Relaxed point defects in SnHf2N4 (Imma)

Each is one defect in a periodic cell, named by the atoms that it adds and removes. Nearby atoms may have rearranged, and its site needn't be the most stable one. Unless it was free, the lattice is the bulk crystal's, which may come from another functional.

One N vacancy (Hf24N47Sn12, net moment 1 μB), relaxed in r2SCAN:
83
Lattice="0 -6.3458 -9.1027 0 0 18.2053 -9.6382 15.8645 22.7566" pbc="T T T"
Sn -0.026 -3.163 0.009
Sn -0.009 0.004 0.012
N -1.499 -1.58 0.087
N -0.003 -3.084 2.225
Hf -1.587 -1.587 2.311
N -3.201 -0.1 2.334
Hf -0.005 -4.764 3.412
N -1.708 -1.599 4.493
Sn -3.212 -0.007 4.561
N -4.687 1.588 4.633
N -1.67 1.589 4.58
Hf -0.004 -1.611 5.696
N -3.192 0.106 6.796
Hf -1.56 1.586 6.788
N -3.187 3.074 6.784
N -0.017 -6.248 6.88
N -0.018 -3.283 6.879
Hf -4.798 1.611 6.854
Hf -3.206 4.755 7.973
N -1.498 1.59 9.005
Sn -0.016 -3.186 9.111
Sn -0.033 -0.013 9.108
Sn -6.511 6.308 9.129
N -1.513 -1.599 9.17
N -4.879 4.754 9.204
Hf -3.225 1.598 10.228
N -0.025 -0.095 11.321
Hf -4.777 4.753 11.349
N -0.023 -3.115 11.372
Hf -1.629 -1.59 11.378
N -3.222 -0.091 11.394
N -3.193 3.259 11.431
N -6.405 6.235 11.431
Hf -6.42 7.943 12.555
N -1.731 -1.581 13.573
Sn -3.222 0.004 13.65
N -4.688 4.753 13.609
N -4.713 1.578 13.739
N -1.713 1.578 13.734
Sn -3.221 3.164 13.67
N -8.161 7.923 13.731
Hf -0.023 -1.568 14.793
Hf -6.396 4.754 14.802
N -3.228 0.091 15.903
Hf -1.625 1.581 15.941
N -3.234 3.062 15.916
Hf -8.007 7.924 15.93
N -6.431 9.414 15.916
N -6.411 6.446 15.959
Hf -3.223 4.758 17.066
Hf -9.579 11.107 17.109
N -1.518 1.577 18.146
N -7.971 7.859 18.117
N -4.967 7.963 18.148
Sn -6.432 6.343 18.208
Sn -6.502 9.548 18.228
N -4.937 4.756 18.271
Hf -3.238 1.568 19.346
N -3.229 3.265 20.503
Hf -4.835 4.76 20.479
N -6.439 6.247 20.454
N -9.593 9.636 20.469
N -6.41 9.623 20.527
N -9.592 12.576 20.471
Hf -7.954 11.105 20.65
Hf -6.434 7.917 21.655
Sn -3.213 3.172 22.746
N -4.708 4.759 22.672
N -8.138 11.102 22.708
N -8.175 7.935 22.832
Hf -6.429 4.757 23.863
N -6.461 6.441 25.025
Hf -8.041 7.936 25.042
N -9.637 15.803 25.033
Hf -4.839 7.9 25.057
N -6.437 9.413 25.066
N -7.989 8 27.223
N -4.985 7.893 27.256
Sn -6.438 9.513 27.314
N -7.93 11.102 27.378
N -6.436 9.612 29.56
Hf -8.049 11.1 29.577
N -8.155 11.102 31.786
